Relaxed structures: Fm-3m Pt(111) on R-3 MgTiO3(0001)

13 cells of Pt(111) on 4 of MgTiO3(0001), with [13-4] along [1-210]; the film is strained by +0.6% and +0.6% in the plane and −0.6% along its normal. The learned potential PET-MAD placed the film on the substrate, for up to three pairs of terminations. DFT then relaxed up to 6 Å on each side of the interface, with the rest of the substrate held and the rest of the film rigid, and the same atoms of each slab alone.

The interface (Mg32O96Pt78Ti32), relaxed in r2SCAN+rVV10:
238
Lattice="10.0892 0 0 -5.0446 8.7375 0 0 0 44.8" pbc="T T F"
Mg 2.519 4.367 7.121
Mg 7.564 4.367 7.121
Mg -0.003 8.736 7.121
Mg 5.042 8.736 7.121
O 4.069 1.589 7.449
O 9.113 1.589 7.449
O 1.546 5.957 7.449
O 6.591 5.957 7.449
O 1.862 0.048 7.45
O 6.906 0.048 7.45
O 1.63 2.729 7.452
O 6.675 2.729 7.452
O -0.661 4.417 7.45
O 4.384 4.417 7.45
O -0.892 7.098 7.452
O 4.152 7.098 7.452
Ti -0.003 2.912 8.274
Ti 5.041 2.912 8.274
Ti -2.526 7.28 8.274
Ti 2.519 7.28 8.274
Ti 2.519 1.456 8.783
Ti 7.564 1.456 8.783
Ti -0.003 5.825 8.783
Ti 5.042 5.825 8.783
O 0.847 1.59 9.648
O 5.892 1.59 9.648
O -1.569 2.838 9.647
O 3.476 2.838 9.647
O 0.72 4.308 9.647
O 5.764 4.308 9.647
O -1.675 5.959 9.648
O 3.37 5.959 9.648
O -4.091 7.207 9.647
O 0.954 7.207 9.647
O -1.803 8.677 9.647
O 3.242 8.677 9.647
Mg 0 0.001 10.599
Mg 5.044 0.001 10.599
Mg -2.523 4.369 10.599
Mg 2.522 4.369 10.599
Mg 0 2.913 11.14
Mg 5.044 2.913 11.14
Mg -2.523 7.282 11.14
Mg 2.522 7.282 11.14
O 1.538 0.084 12.064
O 6.583 0.084 12.064
O 4.203 1.29 12.064
O 9.247 1.29 12.064
O 1.826 2.995 12.064
O 6.87 2.995 12.064
O -0.984 4.453 12.064
O 4.061 4.453 12.064
O 1.681 5.659 12.064
O 6.725 5.659 12.064
O -0.697 7.363 12.064
O 4.348 7.363 12.064
Ti 2.522 1.456 12.866
Ti 7.567 1.456 12.866
Ti 0 5.825 12.866
Ti 5.045 5.825 12.866
Ti 0 0 13.48
Ti 5.045 0 13.48
Ti -2.522 4.369 13.48
Ti 2.522 4.369 13.48
O 3.364 0.166 14.282
O 8.409 0.166 14.282
O 0.984 1.372 14.282
O 6.029 1.372 14.282
O 3.219 2.83 14.282
O 8.264 2.83 14.282
O 0.842 4.535 14.282
O 5.886 4.535 14.282
O -1.538 5.741 14.282
O 3.506 5.741 14.282
O 0.697 7.199 14.282
O 5.741 7.199 14.282
Mg 0 2.913 15.178
Mg 5.045 2.913 15.178
Mg -2.522 7.281 15.178
Mg 2.522 7.281 15.178
Mg 2.522 1.456 15.77
Mg 7.567 1.456 15.77
Mg 0 5.825 15.77
Mg 5.045 5.825 15.77
O -0.697 1.538 16.666
O 4.348 1.538 16.666
O 1.538 2.996 16.666
O 6.583 2.996 16.666
O -0.842 4.203 16.666
O 4.203 4.203 16.666
O -3.219 5.907 16.666
O 1.826 5.907 16.666
O -0.984 7.365 16.666
O 4.061 7.365 16.666
O -3.364 8.572 16.666
O 1.681 8.572 16.666
Ti 0 0 17.468
Ti 5.045 0 17.468
Ti -2.522 4.369 17.468
Ti 2.522 4.369 17.468
Ti 0 2.913 18.081
Ti 5.045 2.913 18.081
Ti -2.522 7.281 18.081
Ti 2.522 7.281 18.081
O 0.697 1.374 18.884
O 5.741 1.374 18.884
O -1.68 3.078 18.884
O 3.364 3.078 18.884
O 0.984 4.285 18.884
O 6.029 4.285 18.884
O -1.826 5.743 18.884
O 3.219 5.743 18.884
O -4.203 7.447 18.884
O 0.842 7.447 18.884
O -1.538 8.654 18.884
O 3.506 8.654 18.884
Mg 2.522 1.456 19.766
Mg 7.574 1.458 19.788
Mg -0.005 5.829 19.787
Mg 5.042 5.817 19.789
Mg -2.524 4.37 20.369
Mg 2.516 4.375 20.367
Mg 0.007 8.737 20.368
Mg 5.039 8.727 20.369
O 1.827 0.06 21.239
O 4.079 1.554 21.24
O 1.66 2.755 21.241
O 9.099 1.485 21.311
O 6.711 2.744 21.253
O -0.688 4.433 21.25
O 4.305 4.481 21.305
O 6.582 5.925 21.252
O -0.804 7.131 21.299
O 6.844 0.009 21.395
O 1.609 5.922 21.385
O 4.146 7.174 21.399
Ti 0.007 2.897 22.139
Ti 5.028 2.917 22.137
Ti -2.516 7.292 22.137
Ti 2.509 7.276 22.297
Ti 2.524 1.454 22.608
Ti 7.539 1.508 22.662
Ti -0.038 5.775 22.658
Ti 5.096 5.826 22.665
O 0.878 1.62 23.42
O 5.885 1.641 23.421
O -1.567 2.827 23.429
O 3.49 2.799 23.421
O 0.683 4.278 23.421
O 5.758 4.314 23.422
O -1.676 5.959 23.421
O -4.054 7.195 23.423
O -1.839 8.684 23.415
O 8.135 0.018 23.729
O 3.5 6.035 23.717
O 0.943 7.049 23.688
Mg 10.075 0.017 23.937
Mg 2.531 4.362 23.945
Mg -0.004 8.728 23.937
Mg 7.564 4.364 24.08
Pt 7.898 0.121 26.06
Pt 3.622 6.15 26.077
Pt 0.891 6.821 26.102
Pt 2.462 1.434 26.349
Pt -0.242 2.113 26.302
Pt 4.387 3.441 26.29
Pt -1.813 7.489 26.298
Pt 5.171 0.802 26.406
Pt 7.109 2.78 26.352
Pt 1.643 4.106 26.392
Pt -1.031 4.8 26.366
Pt 6.343 5.462 26.351
Pt -4.483 8.132 26.402
Pt 2.492 7.217 28.379
Pt 9.443 0.515 28.54
Pt 6.8 1.135 28.547
Pt 3.259 4.552 28.533
Pt -0.235 7.891 28.542
Pt 4.012 1.863 28.626
Pt 1.294 2.531 28.627
Pt -1.399 3.213 28.603
Pt 5.969 3.84 28.596
Pt 0.526 5.276 28.576
Pt -2.219 5.904 28.611
Pt 5.143 6.531 28.561
Pt -2.959 8.578 28.628
Pt 3.652 0.26 30.812
Pt 0.909 0.949 30.815
Pt 8.306 1.617 30.791
Pt 5.607 2.255 30.794
Pt 2.872 2.976 30.811
Pt 0.157 3.666 30.807
Pt 7.518 4.305 30.813
Pt 4.803 4.966 30.789
Pt 2.11 5.669 30.761
Pt -0.636 6.334 30.797
Pt -3.379 6.994 30.81
Pt 4.003 7.67 30.759
Pt 1.334 8.303 30.756
Pt 7.919 0.038 33.014
Pt 5.202 0.71 33.014
Pt 2.486 1.382 33.014
Pt -0.23 2.054 33.014
Pt 7.143 2.726 33.014
Pt 4.426 3.398 33.014
Pt 1.71 4.07 33.014
Pt -1.006 4.742 33.014
Pt 6.367 5.415 33.014
Pt 3.65 6.087 33.014
Pt 0.934 6.759 33.014
Pt -1.782 7.431 33.014
Pt -4.499 8.103 33.014
Pt 9.471 0.486 35.248
Pt 6.755 1.158 35.248
Pt 4.039 1.83 35.248
Pt 1.322 2.502 35.248
Pt -1.394 3.174 35.248
Pt 5.979 3.846 35.248
Pt 3.262 4.519 35.248
Pt 0.546 5.191 35.248
Pt -2.17 5.863 35.248
Pt 5.203 6.535 35.248
Pt 2.486 7.207 35.248
Pt -0.23 7.879 35.248
Pt -2.946 8.551 35.248
Pt 3.65 0.259 37.522
Pt 0.934 0.931 37.522
Pt 8.306 1.603 37.522
Pt 5.59 2.275 37.522
Pt 2.874 2.947 37.522
Pt 0.157 3.619 37.522
Pt 7.53 4.291 37.522
Pt 4.814 4.964 37.522
Pt 2.098 5.636 37.522
Pt -0.619 6.308 37.522
Pt -3.335 6.98 37.522
Pt 4.038 7.652 37.522
Pt 1.322 8.324 37.522

The strained slab of Fm-3m Pt(111) alone (Pt78), relaxed in r2SCAN+rVV10:
78
Lattice="10.0892 0 0 -5.0446 8.7375 0 0 0 25.6" pbc="T T F"
Pt 7.872 0.044 7.177
Pt 5.158 0.717 7.176
Pt 2.441 1.387 7.177
Pt -0.279 2.06 7.178
Pt 7.096 2.733 7.176
Pt 4.382 3.403 7.177
Pt 1.663 4.074 7.179
Pt -1.055 4.749 7.177
Pt 6.321 5.421 7.178
Pt 3.605 6.092 7.179
Pt 0.887 6.765 7.178
Pt -1.828 7.439 7.177
Pt -4.544 8.109 7.178
Pt 0.494 5.19 9.45
Pt 9.42 0.485 9.451
Pt 6.704 1.158 9.451
Pt 3.987 1.829 9.451
Pt 1.27 2.5 9.45
Pt -1.446 3.175 9.45
Pt 5.927 3.846 9.451
Pt 3.21 4.516 9.451
Pt -2.223 5.863 9.452
Pt 5.151 6.533 9.451
Pt 2.436 7.206 9.45
Pt -0.281 7.88 9.451
Pt -2.998 8.549 9.451
Pt 3.596 0.256 11.684
Pt 0.879 0.93 11.684
Pt 8.254 1.602 11.684
Pt 5.536 2.273 11.684
Pt 2.82 2.945 11.684
Pt 0.103 3.618 11.683
Pt 7.476 4.29 11.684
Pt 4.758 4.961 11.684
Pt 2.043 5.634 11.684
Pt -0.674 6.307 11.684
Pt -3.391 6.978 11.684
Pt 3.983 7.65 11.684
Pt 1.268 8.322 11.684
Pt 7.865 0.031 13.916
Pt 5.149 0.703 13.916
Pt 2.433 1.375 13.916
Pt -0.284 2.047 13.916
Pt 7.089 2.719 13.916
Pt 4.373 3.391 13.916
Pt 1.657 4.063 13.916
Pt -1.06 4.736 13.916
Pt 6.313 5.408 13.916
Pt 3.597 6.08 13.916
Pt 0.88 6.752 13.916
Pt -1.836 7.424 13.916
Pt -4.552 8.096 13.916
Pt 9.418 0.479 16.151
Pt 6.701 1.151 16.151
Pt 3.985 1.823 16.151
Pt 1.269 2.495 16.151
Pt -1.448 3.167 16.151
Pt 5.925 3.839 16.151
Pt 3.209 4.512 16.151
Pt 0.493 5.184 16.151
Pt -2.224 5.856 16.151
Pt 5.149 6.528 16.151
Pt 2.433 7.2 16.151
Pt -0.283 7.872 16.151
Pt -3 8.544 16.151
Pt 3.596 0.252 18.424
Pt 0.88 0.924 18.424
Pt 8.253 1.596 18.424
Pt 5.537 2.268 18.424
Pt 2.82 2.94 18.424
Pt 0.104 3.612 18.424
Pt 7.477 4.284 18.424
Pt 4.761 4.957 18.424
Pt 2.044 5.629 18.424
Pt -0.672 6.301 18.424
Pt -3.388 6.973 18.424
Pt 3.985 7.645 18.424
Pt 1.268 8.317 18.424
